Relaxed structures from a DFT study of Cu substituting for Ni at the (011) twin boundary in MnP-type NiSi

They can include metastable forms and reference structures, such as a clean host or a free molecule. Learned potentials proposed many of the starting structures, and made any amorphous part.

A periodic cell (CuNi79Si80), relaxed in r2SCAN with the first 24 atoms held:
160
Lattice="5.111 6.4961 0 -5.111 6.4961 0 0 0 28.746" pbc="T T T"
Ni 1.278 2.086 0
Ni -1.278 2.733 0
Ni -1.278 5.334 0
Ni 3.833 5.334 0
Ni -3.833 5.981 0
Ni 1.278 5.981 0
Ni 1.278 8.582 0
Ni -1.278 9.229 0
Si -0.401 0.762 0.951
Si 0.401 4.01 0.951
Si -0.401 7.258 0.951
Si 0.401 10.507 0.951
Si -2.846 5.54 1.96
Si 2.265 5.54 1.96
Si -2.265 8.788 1.96
Si 2.846 8.788 1.96
Si -0.291 2.292 26.787
Si 0.291 5.54 26.787
Si -0.291 8.788 26.787
Si 0.291 12.036 26.787
Si -2.956 4.011 27.796
Si 2.155 4.01 27.796
Si -2.155 7.258 27.796
Si 2.956 7.258 27.796
Ni -1.219 4.211 2.683
Ni -3.894 7.461 2.684
Ni 1.217 7.46 2.684
Ni -1.219 10.708 2.684
Ni 1.315 3.664 3.07
Ni -1.318 6.912 3.069
Ni 3.794 6.911 3.068
Ni 1.315 10.16 3.069
Si -0.347 2.343 3.839
Si 0.343 5.593 3.838
Si -0.348 8.84 3.839
Si 0.344 12.089 3.838
Si -2.188 3.988 4.786
Si 2.923 3.989 4.787
Si -2.927 7.237 4.787
Si 2.184 7.237 4.787
Ni 1.239 2.69 5.585
Ni -1.245 5.939 5.584
Ni 3.868 5.939 5.584
Ni 1.238 9.186 5.583
Ni -1.32 2.103 5.92
Ni -3.797 5.352 5.918
Ni 1.313 5.351 5.917
Ni -1.32 8.6 5.92
Si 0.361 0.803 6.697
Si -0.37 4.052 6.695
Si 0.359 7.299 6.695
Si -0.368 10.548 6.695
Si -2.198 5.686 7.662
Si 2.914 5.682 7.66
Si -2.919 8.931 7.662
Si 2.19 8.93 7.659
Ni 1.233 4.382 8.428
Ni -1.242 7.632 8.442
Ni 3.867 7.63 8.434
Ni 1.234 10.877 8.431
Ni -1.323 3.8 8.775
Ni -3.8 7.046 8.78
Ni 1.31 7.044 8.774
Ni -1.317 10.295 8.777
Si 0.361 2.501 9.568
Si -0.37 5.745 9.569
Si 0.37 8.995 9.573
Si -0.366 12.242 9.57
Si 2.189 4.138 10.513
Si -2.921 4.152 10.52
Si -2.217 7.39 10.526
Si 2.884 7.396 10.512
Ni -1.252 2.836 11.285
Ni -3.879 6.081 11.322
Ni 1.232 6.07 11.304
Ni -1.244 9.323 11.276
Ni 1.322 2.276 11.678
Ni -1.34 5.517 11.663
Ni 3.759 5.506 11.652
Ni 1.329 8.778 11.684
Si -0.358 0.95 12.344
Si 0.287 4.196 12.41
Si -0.303 7.442 12.408
Si 0.275 10.692 12.416
Si -2.935 5.689 13.417
Si 2.159 5.74 13.421
Si -2.126 9.014 13.383
Si 2.961 8.977 13.417
Ni 1.277 3.749 14.374
Ni -1.265 4.412 14.366
Ni -1.295 7.034 14.378
Ni 3.848 7.034 14.37
Cu -3.834 7.671 14.372
Ni 1.276 7.652 14.371
Ni 1.277 10.239 14.374
Ni -1.292 10.908 14.381
Si 0.395 5.741 15.325
Si -0.407 8.977 15.329
Si 0.378 12.185 15.33
Si -0.432 2.518 15.364
Si -2.832 4.196 16.331
Si 2.267 4.197 16.337
Si 2.856 7.443 16.338
Si -2.199 7.447 16.404
Ni 1.232 2.277 17.069
Ni -1.205 5.507 17.095
Ni 3.893 5.518 17.084
Ni 1.225 8.779 17.062
Ni -3.789 6.082 17.425
Ni 1.322 6.071 17.442
Ni -1.314 2.827 17.471
Ni -1.305 9.333 17.462
Si -0.34 0.894 18.221
Si 0.365 4.139 18.233
Si -0.33 7.396 18.235
Si 0.364 10.65 18.227
Si -2.191 5.747 19.177
Si 2.925 5.745 19.178
Si -2.918 8.997 19.178
Si 2.184 8.996 19.174
Ni -1.239 3.799 19.97
Ni -3.868 7.047 19.966
Ni 1.245 7.045 19.972
Ni -1.234 10.296 19.971
Ni 1.322 4.382 20.318
Ni -1.313 7.63 20.313
Ni 3.796 7.632 20.305
Ni 1.32 10.877 20.316
Si 0.363 2.436 21.084
Si -0.36 5.682 21.087
Si 0.364 8.931 21.087
Si -0.359 12.183 21.085
Si -2.918 7.3 22.05
Si -2.188 4.052 22.052
Si 2.925 4.053 22.051
Si 2.196 7.299 22.052
Ni -1.236 2.104 22.827
Ni -3.87 5.352 22.829
Ni 1.242 5.352 22.83
Ni -1.237 8.6 22.827
Ni 1.316 2.691 23.162
Ni -1.313 5.939 23.163
Ni 3.8 5.939 23.163
Ni 1.317 9.187 23.164
Si 0.371 0.742 23.96
Si -0.368 3.989 23.96
Si 0.371 7.237 23.961
Si -0.368 10.485 23.961
Si -2.9 5.592 24.909
Si 2.212 5.593 24.909
Si -2.209 8.84 24.907
Si 2.903 8.84 24.908
Ni 1.24 3.664 25.677
Ni -1.238 6.912 25.678
Ni 3.873 6.912 25.678
Ni 1.24 10.16 25.678
Ni -1.336 4.212 26.063
Ni -3.773 7.461 26.063
Ni 1.338 7.46 26.063
Ni -1.337 10.708 26.063

A periodic cell (CuNi79Si80), relaxed in r2SCAN with the first 24 atoms held:
160
Lattice="5.111 6.4961 0 -5.111 6.4961 0 0 0 28.746" pbc="T T T"
Ni 1.278 2.086 0
Ni -1.278 2.733 0
Ni -1.278 5.334 0
Ni 3.833 5.334 0
Ni -3.833 5.981 0
Ni 1.278 5.981 0
Ni 1.278 8.582 0
Ni -1.278 9.229 0
Si -0.401 0.762 0.951
Si 0.401 4.01 0.951
Si -0.401 7.258 0.951
Si 0.401 10.507 0.951
Si -2.846 5.54 1.96
Si 2.265 5.54 1.96
Si -2.265 8.788 1.96
Si 2.846 8.788 1.96
Si -0.291 2.292 26.787
Si 0.291 5.54 26.787
Si -0.291 8.788 26.787
Si 0.291 12.036 26.787
Si -2.956 4.011 27.796
Si 2.155 4.01 27.796
Si -2.155 7.258 27.796
Si 2.956 7.258 27.796
Ni -1.218 4.211 2.683
Ni -3.893 7.46 2.685
Ni 1.218 7.459 2.684
Ni -1.218 10.708 2.684
Ni 1.317 3.663 3.069
Ni -1.316 6.91 3.069
Ni 3.795 6.911 3.069
Ni 1.316 10.159 3.069
Si -0.345 2.343 3.837
Si 0.345 5.591 3.837
Si -0.345 8.839 3.837
Si 0.346 12.088 3.838
Si -2.186 3.983 4.785
Si 2.927 3.985 4.786
Si -2.924 7.233 4.786
Si 2.185 7.232 4.786
Ni 1.243 2.688 5.586
Ni -1.241 5.934 5.582
Ni 3.87 5.933 5.581
Ni 1.239 9.183 5.584
Ni -1.316 2.097 5.914
Ni -3.793 5.346 5.918
Ni 1.314 5.347 5.917
Ni -1.316 8.595 5.917
Si 0.369 0.8 6.691
Si -0.37 4.045 6.692
Si 0.36 7.295 6.694
Si -0.365 10.544 6.701
Si -2.186 5.678 7.662
Si 2.913 5.68 7.657
Si -2.905 8.932 7.66
Si 2.192 8.924 7.657
Ni 1.232 4.375 8.421
Ni -1.235 7.624 8.445
Ni 3.876 7.631 8.419
Ni 1.247 10.87 8.434
Ni -1.317 3.792 8.78
Ni -3.779 7.048 8.773
Ni 1.309 7.037 8.774
Ni -1.312 10.302 8.792
Si -0.345 12.257 9.527
Si 0.361 2.49 9.569
Si -0.364 5.735 9.587
Si 0.366 8.99 9.575
Si -2.904 4.135 10.53
Si 2.171 4.103 10.496
Si -2.203 7.377 10.533
Si 2.89 7.417 10.49
Ni -1.237 2.818 11.313
Ni -3.887 6.06 11.31
Ni 1.261 6.055 11.314
Ni -1.24 9.317 11.308
Ni 1.348 2.269 11.673
Ni -1.336 5.514 11.689
Cu 3.759 5.494 11.689
Ni 1.34 8.744 11.671
Si 0.301 4.19 12.421
Si -0.292 7.431 12.418
Si 0.328 10.647 12.429
Si -0.263 0.975 12.451
Si -2.963 5.728 13.433
Si -2.158 8.979 13.431
Si 2.943 8.976 13.431
Si 2.127 5.734 13.477
Ni 1.273 3.758 14.394
Ni -1.282 4.405 14.376
Ni -1.283 7.012 14.38
Ni 3.829 7.01 14.386
Ni -3.835 7.655 14.392
Ni 1.27 7.658 14.395
Ni 1.274 10.258 14.405
Ni -1.285 10.898 14.4
Si -0.408 2.484 15.34
Si 0.383 5.731 15.348
Si -0.407 8.975 15.341
Si 0.394 12.227 15.341
Si -2.264 7.449 16.348
Si -2.846 4.205 16.355
Si 2.26 4.204 16.353
Si 2.849 7.451 16.35
Ni 1.216 2.281 17.073
Ni -1.221 5.529 17.085
Ni 3.891 5.529 17.08
Ni 1.217 8.778 17.073
Ni -1.318 2.831 17.461
Ni -3.797 6.081 17.459
Ni 1.313 6.08 17.459
Ni -1.318 9.327 17.457
Si -0.349 0.902 18.232
Si 0.347 4.149 18.231
Si -0.349 7.4 18.232
Si 0.346 10.646 18.23
Si -2.19 5.753 19.182
Si 2.922 5.752 19.179
Si -2.926 8.998 19.176
Si 2.184 8.999 19.177
Ni -1.243 3.802 19.974
Ni 1.239 7.05 19.975
Ni -3.873 7.05 19.975
Ni -1.243 10.298 19.973
Ni 1.316 4.387 20.313
Ni -1.32 7.636 20.314
Ni 3.792 7.636 20.313
Ni 1.315 10.883 20.313
Si 0.361 2.44 21.086
Si -0.365 5.688 21.087
Si 0.361 8.936 21.086
Si -0.365 12.184 21.086
Si -2.193 4.056 22.053
Si 2.918 4.056 22.053
Si -2.92 7.305 22.054
Si 2.191 7.305 22.054
Ni -1.239 2.109 22.827
Ni -3.874 5.357 22.828
Ni 1.238 5.357 22.828
Ni -1.239 8.605 22.828
Ni 1.314 2.695 23.165
Ni -1.316 5.943 23.165
Ni 3.796 5.943 23.165
Ni 1.313 9.191 23.165
Si 0.368 0.746 23.962
Si -0.37 3.993 23.962
Si 0.368 7.242 23.962
Si -0.37 10.489 23.962
Si -2.902 5.593 24.909
Si 2.209 5.593 24.909
Si -2.21 8.841 24.909
Si 2.902 8.841 24.909
Ni 1.239 3.664 25.679
Ni -1.24 6.912 25.679
Ni 3.872 6.912 25.679
Ni 1.239 10.16 25.679
Ni -1.338 4.213 26.064
Ni -3.774 7.461 26.064
Ni 1.337 7.461 26.064
Ni -1.338 10.709 26.064

A periodic cell (CuNi79Si80), relaxed in r2SCAN with the first 24 atoms held:
160
Lattice="5.111 6.4961 0 -5.111 6.4961 0 0 0 28.746" pbc="T T T"
Ni 1.278 2.086 0
Ni -1.278 2.733 0
Ni -1.278 5.334 0
Ni 3.833 5.334 0
Ni -3.833 5.981 0
Ni 1.278 5.981 0
Ni 1.278 8.582 0
Ni -1.278 9.229 0
Si -0.401 0.762 0.951
Si 0.401 4.01 0.951
Si -0.401 7.258 0.951
Si 0.401 10.507 0.951
Si -2.846 5.54 1.96
Si 2.265 5.54 1.96
Si -2.265 8.788 1.96
Si 2.846 8.788 1.96
Si -0.291 2.292 26.787
Si 0.291 5.54 26.787
Si -0.291 8.788 26.787
Si 0.291 12.036 26.787
Si -2.956 4.011 27.796
Si 2.155 4.01 27.796
Si -2.155 7.258 27.796
Si 2.956 7.258 27.796
Ni -1.218 4.212 2.684
Ni -3.893 7.46 2.683
Ni 1.218 7.46 2.684
Ni -1.219 10.708 2.685
Ni 1.316 3.663 3.069
Ni -1.316 6.911 3.069
Ni 3.794 6.911 3.069
Ni 1.315 10.16 3.068
Si -0.346 2.344 3.838
Si 0.346 5.592 3.839
Si -0.347 8.84 3.839
Si 0.344 12.089 3.838
Si -2.186 3.987 4.785
Si 2.924 3.991 4.787
Si -2.924 7.237 4.784
Si 2.185 7.237 4.786
Ni 1.241 2.69 5.582
Ni -1.242 5.937 5.583
Ni 3.868 5.939 5.588
Ni 1.239 9.188 5.58
Ni -1.316 2.104 5.919
Ni -3.796 5.351 5.917
Ni 1.315 5.352 5.923
Ni -1.32 8.601 5.921
Si 0.371 0.805 6.693
Si -0.362 4.05 6.699
Si 0.363 7.302 6.695
Si -0.364 10.548 6.696
Si -2.205 5.686 7.654
Si 2.912 5.68 7.665
Si -2.924 8.939 7.665
Si 2.187 8.932 7.658
Ni -1.242 7.635 8.434
Ni 3.874 7.628 8.416
Ni 1.236 10.878 8.443
Ni 1.235 4.389 8.458
Ni -1.321 3.791 8.773
Ni -3.797 7.051 8.782
Ni 1.31 7.051 8.783
Ni -1.313 10.293 8.777
Si -0.407 5.747 9.536
Si 0.357 2.498 9.582
Si 0.368 8.998 9.578
Si -0.369 12.245 9.576
Si 2.225 4.108 10.521
Si -2.905 4.155 10.528
Si -2.203 7.4 10.528
Si 2.946 7.434 10.499
Ni -1.242 2.844 11.31
Ni -3.869 6.079 11.307
Cu 1.237 6.103 11.3
Ni -1.229 9.328 11.314
Ni 1.336 2.277 11.686
Ni -1.317 5.542 11.677
Ni 3.762 5.534 11.675
Ni 1.336 8.775 11.679
Si -0.296 0.952 12.416
Si -0.325 7.488 12.443
Si 0.293 10.705 12.421
Si 0.261 4.168 12.465
Si -2.953 5.729 13.427
Si -2.161 8.98 13.444
Si 2.952 8.978 13.429
Si 2.18 5.696 13.482
Ni 1.279 3.753 14.407
Ni -1.281 4.403 14.396
Ni -1.281 7.001 14.394
Ni 3.839 7.011 14.383
Ni 1.277 7.643 14.36
Ni -3.834 7.651 14.383
Ni 1.278 10.259 14.383
Ni -1.264 10.892 14.407
Si -0.403 2.476 15.341
Si 0.398 5.732 15.345
Si -0.389 8.966 15.341
Si 0.406 12.227 15.339
Si -2.851 4.197 16.349
Si -2.267 7.45 16.349
Si 2.846 7.442 16.344
Si 2.263 4.203 16.361
Ni 1.217 2.28 17.075
Ni -1.221 5.527 17.074
Ni 3.897 5.525 17.08
Ni 1.221 8.771 17.078
Ni -1.318 2.826 17.456
Ni -3.795 6.076 17.457
Ni 1.316 6.077 17.462
Ni -1.313 9.323 17.455
Si -0.347 0.899 18.229
Si 0.344 4.147 18.229
Si -0.348 7.394 18.231
Si 0.35 10.641 18.23
Si -2.188 5.748 19.177
Si 2.925 5.749 19.179
Si -2.923 8.997 19.176
Si 2.188 8.996 19.179
Ni -1.241 3.799 19.974
Ni -3.87 7.047 19.973
Ni 1.241 7.047 19.974
Ni -1.241 10.296 19.973
Ni 1.317 4.385 20.31
Ni -1.318 7.632 20.311
Ni 3.795 7.633 20.312
Ni 1.317 10.88 20.313
Si 0.363 2.438 21.085
Si -0.363 5.686 21.086
Si 0.363 8.933 21.086
Si -0.362 12.182 21.086
Si -2.191 4.054 22.053
Si 2.919 4.055 22.052
Si -2.918 7.303 22.053
Si 2.193 7.303 22.053
Ni -1.238 2.107 22.828
Ni -3.872 5.355 22.828
Ni 1.239 5.356 22.827
Ni -1.238 8.603 22.827
Ni 1.315 2.693 23.163
Ni -1.314 5.941 23.164
Ni 3.797 5.941 23.164
Ni 1.315 9.189 23.164
Si 0.369 0.744 23.961
Si -0.369 3.991 23.961
Si 0.369 7.24 23.961
Si -0.369 10.487 23.961
Si -2.901 5.593 24.909
Si 2.21 5.593 24.908
Si -2.209 8.841 24.908
Si 2.902 8.841 24.908
Ni 1.24 3.664 25.678
Ni -1.239 6.912 25.679
Ni 3.872 6.912 25.679
Ni 1.24 10.16 25.678
Ni -1.337 4.212 26.063
Ni -3.774 7.46 26.063
Ni 1.337 7.46 26.063
Ni -1.337 10.708 26.063

A periodic cell (CuNi79Si80), relaxed in r2SCAN with the first 24 atoms held:
160
Lattice="5.111 6.4961 0 -5.111 6.4961 0 0 0 28.746" pbc="T T T"
Ni 1.278 2.086 0
Ni -1.278 2.733 0
Ni -1.278 5.334 0
Ni 3.833 5.334 0
Ni -3.833 5.981 0
Ni 1.278 5.981 0
Ni 1.278 8.582 0
Ni -1.278 9.229 0
Si -0.401 0.762 0.951
Si 0.401 4.01 0.951
Si -0.401 7.258 0.951
Si 0.401 10.507 0.951
Si -2.846 5.54 1.96
Si 2.265 5.54 1.96
Si -2.265 8.788 1.96
Si 2.846 8.788 1.96
Si -0.291 2.292 26.787
Si 0.291 5.54 26.787
Si -0.291 8.788 26.787
Si 0.291 12.036 26.787
Si -2.956 4.011 27.796
Si 2.155 4.01 27.796
Si -2.155 7.258 27.796
Si 2.956 7.258 27.796
Ni -1.218 4.212 2.684
Ni -3.894 7.46 2.684
Ni 1.218 7.46 2.684
Ni -1.219 10.708 2.685
Ni 1.315 3.663 3.069
Ni -1.317 6.911 3.068
Ni 3.794 6.912 3.069
Ni 1.315 10.159 3.069
Si -0.347 2.344 3.839
Si 0.345 5.593 3.838
Si -0.347 8.84 3.84
Si 0.345 12.089 3.839
Si -2.188 3.99 4.786
Si 2.923 3.99 4.787
Si -2.926 7.238 4.787
Si 2.185 7.238 4.787
Ni 1.239 2.691 5.585
Ni -1.243 5.939 5.583
Ni 3.868 5.94 5.584
Ni 1.239 9.187 5.585
Ni -1.319 2.105 5.92
Ni -3.797 5.353 5.919
Ni 1.315 5.353 5.919
Ni -1.319 8.601 5.921
Si 0.361 0.804 6.697
Si -0.367 4.053 6.694
Si 0.361 7.3 6.697
Si -0.366 10.549 6.695
Si -2.195 5.686 7.661
Si 2.914 5.684 7.662
Si -2.921 8.93 7.663
Si 2.191 8.932 7.662
Ni 1.234 4.382 8.434
Ni -1.241 7.631 8.438
Ni 3.868 7.63 8.438
Ni 1.236 10.881 8.435
Ni -1.318 3.798 8.774
Ni -3.801 7.045 8.778
Ni 1.312 7.046 8.778
Ni -1.319 10.295 8.773
Si 0.362 2.499 9.57
Si -0.37 5.745 9.57
Si 0.366 8.998 9.567
Si -0.376 12.242 9.573
Si -2.905 4.145 10.516
Si 2.196 4.149 10.518
Si -2.213 7.392 10.519
Si 2.899 7.393 10.522
Ni -1.243 2.826 11.298
Ni -3.879 6.075 11.287
Ni 1.235 6.076 11.305
Ni -1.247 9.333 11.278
Ni 1.328 2.276 11.67
Ni -1.341 5.52 11.669
Ni 3.765 5.525 11.678
Ni 1.34 8.779 11.67
Si -0.298 0.948 12.407
Si 0.286 4.197 12.415
Si -0.303 7.465 12.364
Si 0.282 10.689 12.402
Si -2.985 5.695 13.39
Si 2.145 5.737 13.426
Si -2.167 9.019 13.39
Si 2.951 8.971 13.421
Ni -3.825 7.647 14.344
Ni 1.273 3.757 14.381
Ni -1.278 4.406 14.373
Cu -1.279 6.995 14.374
Ni 3.833 7.011 14.374
Ni 1.268 7.647 14.4
Ni 1.281 10.253 14.367
Ni -1.279 10.908 14.373
Si -0.397 2.475 15.326
Si 0.409 12.234 15.32
Si 0.428 5.696 15.357
Si -0.39 9.019 15.357
Si -2.842 4.199 16.332
Si 2.273 4.194 16.345
Si 2.852 7.446 16.34
Si -2.254 7.467 16.383
Ni 1.214 2.285 17.076
Ni -1.216 5.521 17.079
Ni 3.9 5.527 17.069
Ni 1.226 8.775 17.076
Ni -1.314 2.827 17.449
Ni -3.791 6.077 17.442
Ni 1.322 6.076 17.46
Ni -1.31 9.334 17.469
Si -0.345 0.898 18.225
Si 0.348 4.147 18.231
Si -0.344 7.394 18.228
Si 0.359 10.647 18.228
Si -2.187 5.746 19.177
Si 2.93 5.747 19.174
Si -2.923 8.999 19.18
Si 2.193 8.995 19.176
Ni -1.239 3.799 19.973
Ni -3.868 7.047 19.969
Ni 1.245 7.046 19.969
Ni -1.237 10.296 19.974
Ni 1.319 4.386 20.311
Ni -1.316 7.632 20.309
Ni 3.797 7.631 20.309
Ni 1.321 10.879 20.312
Si 0.364 2.437 21.085
Si -0.361 5.687 21.087
Si 0.365 8.931 21.084
Si -0.359 12.181 21.085
Si -2.19 4.054 22.053
Si 2.921 4.054 22.052
Si -2.917 7.301 22.05
Si 2.194 7.301 22.05
Ni -1.237 2.106 22.827
Ni -3.871 5.354 22.828
Ni 1.241 5.354 22.828
Ni -1.237 8.602 22.825
Ni 1.316 2.691 23.163
Ni -1.313 5.94 23.164
Ni 3.798 5.94 23.163
Ni 1.316 9.187 23.162
Si 0.371 0.743 23.961
Si -0.368 3.99 23.961
Si 0.37 7.239 23.961
Si -0.368 10.486 23.96
Si -2.901 5.593 24.909
Si 2.211 5.593 24.909
Si -2.208 8.84 24.907
Si 2.902 8.841 24.907
Ni 1.24 3.663 25.678
Ni -1.239 6.912 25.679
Ni 3.872 6.912 25.678
Ni 1.24 10.16 25.678
Ni -1.337 4.212 26.063
Ni -3.773 7.46 26.063
Ni 1.338 7.46 26.063
Ni -1.337 10.708 26.062

A slab (CuNi79Si80), relaxed in r2SCAN with the first 24 atoms held:
160
Lattice="5.111 6.4961 0 -5.111 6.4961 0 0 0 40.47" pbc="T T F"
Si -0.293 2.347 19.711
Si 0.298 5.595 19.711
Si -0.293 8.843 19.711
Si 0.298 12.091 19.711
Si -2.95 4.055 20.719
Si 2.161 4.055 20.719
Si -2.156 7.303 20.719
Si 2.955 7.303 20.719
Ni 1.278 2.13 21.662
Ni -1.276 2.772 21.68
Ni -1.273 5.379 21.662
Ni 3.838 5.378 21.662
Ni -3.829 6.02 21.68
Ni 1.282 6.02 21.68
Ni 1.278 8.627 21.662
Ni -1.276 9.268 21.68
Si -0.399 0.802 22.62
Si 0.404 4.05 22.62
Si -0.399 7.298 22.62
Si 0.404 10.546 22.62
Si -2.842 5.568 23.636
Si 2.269 5.568 23.636
Si -2.263 8.816 23.636
Si 2.848 8.816 23.636
Si -2.943 5.617 6.389
Si -2.078 9.004 6.388
Si 2.16 5.708 6.517
Si 2.965 8.95 6.493
Ni 1.293 3.744 7.27
Ni -1.337 7.008 7.256
Ni 3.847 7.009 7.301
Ni 1.276 10.228 7.3
Cu -3.796 7.667 7.363
Ni -1.35 4.402 7.51
Ni 1.347 7.64 7.525
Ni -1.343 10.894 7.508
Si -0.361 2.494 8.233
Si 0.33 5.711 8.191
Si -0.38 8.937 8.198
Si 0.367 12.178 8.193
Si 2.225 4.213 9.247
Si -2.877 4.227 9.258
Si -2.206 7.452 9.277
Si 2.895 7.482 9.262
Ni 1.239 2.282 10.032
Ni -1.218 5.524 10.044
Ni 3.882 5.54 10.008
Ni 1.225 8.793 10.01
Ni -3.8 6.11 10.336
Ni 1.31 6.11 10.321
Ni -1.308 9.354 10.345
Ni -1.304 2.865 10.359
Si -0.351 0.922 11.124
Si 0.374 4.173 11.135
Si -0.346 7.42 11.13
Si 0.353 10.674 11.125
Si -2.197 5.818 12.099
Si 2.911 5.812 12.079
Si -2.912 9.068 12.101
Si 2.194 9.064 12.087
Ni -1.239 3.874 12.877
Ni -3.872 7.12 12.878
Ni 1.243 7.118 12.879
Ni -1.236 10.369 12.88
Ni 1.321 4.458 13.217
Ni -1.313 7.707 13.206
Ni 3.796 7.704 13.201
Ni 1.315 10.953 13.207
Si 0.361 2.513 13.999
Si -0.36 5.761 13.999
Si 0.366 9.008 13.998
Si -0.363 12.257 13.996
Si -2.195 4.12 14.959
Si 2.918 4.118 14.963
Si -2.911 7.367 14.959
Si 2.2 7.366 14.96
Ni -1.237 2.174 15.735
Ni -3.871 5.422 15.736
Ni 1.241 5.421 15.739
Ni -1.236 8.669 15.739
Ni 1.316 2.753 16.086
Ni -1.313 6.001 16.085
Ni 3.799 6.002 16.084
Ni 1.318 9.25 16.084
Si 0.368 0.806 16.875
Si -0.365 4.054 16.876
Si 0.368 7.303 16.876
Si -0.363 10.55 16.875
Si -2.904 5.649 17.825
Si 2.208 5.649 17.825
Si -2.202 8.897 17.826
Si 2.908 8.896 17.824
Ni 1.242 3.717 18.6
Ni -1.238 6.965 18.6
Ni 3.874 6.965 18.601
Ni 1.243 10.213 18.6
Ni -1.334 4.27 18.977
Ni -3.773 7.519 18.976
Ni 1.339 7.519 18.978
Ni -1.333 10.767 18.977
Ni -1.215 4.238 24.356
Ni -3.89 7.486 24.355
Ni 1.221 7.486 24.355
Ni -1.215 10.734 24.356
Ni 1.318 3.692 24.743
Ni -1.312 6.94 24.744
Ni 3.799 6.94 24.744
Ni 1.318 10.188 24.744
Si -0.339 2.37 25.516
Si 0.345 5.619 25.516
Si -0.34 8.867 25.516
Si 0.346 12.115 25.516
Si -2.186 4.018 26.465
Si 2.925 4.018 26.465
Si -2.919 7.266 26.464
Si 2.192 7.266 26.465
Ni 1.244 2.715 27.268
Ni -1.238 5.963 27.268
Ni 3.873 5.963 27.267
Ni 1.244 9.211 27.268
Ni -1.315 2.132 27.596
Ni -3.79 5.381 27.596
Ni 1.321 5.38 27.596
Ni -1.315 8.629 27.596
Si 0.357 0.827 28.376
Si -0.351 4.075 28.376
Si 0.357 7.323 28.376
Si -0.351 10.571 28.376
Si -2.192 5.676 29.345
Si 2.919 5.676 29.345
Si -2.913 8.924 29.345
Si 2.198 8.924 29.345
Ni 1.252 4.367 30.131
Ni -1.246 7.615 30.131
Ni 3.865 7.614 30.131
Ni 1.252 10.863 30.131
Ni -1.32 3.785 30.439
Ni -3.785 7.034 30.439
Ni 1.326 7.034 30.439
Ni -1.32 10.282 30.439
Si 0.34 2.474 31.21
Si -0.334 5.722 31.21
Si 0.34 8.97 31.21
Si -0.334 12.218 31.21
Si -2.898 3.956 32.262
Si 2.213 3.956 32.262
Si -2.207 7.204 32.262
Si 2.905 7.204 32.262
Ni -1.206 2.644 32.953
Ni -3.899 5.892 32.953
Ni 1.212 5.892 32.953
Ni -1.206 9.14 32.953
Ni 1.279 2.009 33.19
Ni -1.272 5.257 33.189
Ni 3.839 5.257 33.189
Ni 1.279 8.505 33.189
Si -0.4 0.707 33.965
Si 0.406 3.956 33.966
Si -0.4 7.204 33.965
Si 0.406 10.451 33.965
